Orthorhombic LuScMn4C4 from first principles

LuScMn4C4 was built from ScMn2C2 (Fddd; itself a constructed crystal) by replacing 50% of the Sc by Lu in an ordered pattern.

The geometry is from r2SCAN (our DFT code, 500 eV cutoff) under symmetry constraints. Values from the hybrid HSE06 (our DFT code), PBEsol (our DFT code) and the machine-learned potential MACE-MPA-0 follow a separate relaxation.

Computing times, on virtual CPUs of a shared AMD EPYC server
Method | k-points | One run
r2SCAN (our DFT code) | 8×8×8 | 1.9 min on 1 CPU
r2SCAN (VASP) | 8×8×8 | not given
PBEsol (our DFT code) | 8×8×8 | 63 s on 1 CPU
r2SCAN+rVV10 (our DFT code) | 8×8×8 | 72 s on 1 CPU
HSE06 (our DFT code) | 8×8×8 | 2 min on 8 CPUs
HSE12s (our DFT code) | 8×8×8 | 2.3 min on 8 CPUs
MACE-MPA-0 | n/a | under 1 s on 1 CPU
One run is the wall time to compute the 10-atom cell from scratch, at fixed geometry with those k-points, plus any analysis of its bands, orbitals and charges, which differs between methods.

The properties listed below are for a state with no moment on Mn. The formation energy's elemental references include diamond-cubic C and antiferromagnetic fcc Mn. HSE06 tends to make a metal's bands too wide and its moments too large, so a GGA is often nearer to measurement. The density of states is a broadened average over interpolated bands, and can be 20% or more from the value at the Fermi level itself. The k-mesh alone can make changes of about 3% in the density of states, so its trend here is hardly resolved.

Formation energy (eV/atom): r2SCAN gives −0.269, HSE06 gives 0.375, PBEsol gives −0.406, MACE-MPA-0 gives −0.379
Volume per atom (Å³): r2SCAN gives 10.80, HSE06 gives 10.66, PBEsol gives 10.64, MACE-MPA-0 gives 10.92
Density of states within 0.4 eV of E_F (states/eV per atom): r2SCAN gives 0.67, HSE06 gives 0.30, PBEsol gives 0.71

It has no band gap in r2SCAN, and the states at the Fermi level are mainly Mn d. It has none in HSE06 or HSE12s either.

At 0 K, PBEsol finds it unstable, with imaginary vibration at the zone centre (down to 126i cm⁻¹).

The crystal is orthorhombic (F222). Its primitive cell in POSCAR format:
LuScMn4C4
1.0
0 4.0459 4.3037
3.1012 0 4.3037
3.1012 4.0459 0
C Lu Sc Mn
4 1 1 4
Direct
0.0531 0.4469 0.0531
0.1996 0.8004 0.1996
0.4469 0.0531 0.4469
0.8004 0.1996 0.8004
0.75 0.75 0.75
0.5 0.5 0.5
0.1121 0.1121 0.3879
0.1372 0.1372 0.8628
0.3879 0.3879 0.1121
0.8628 0.8628 0.1372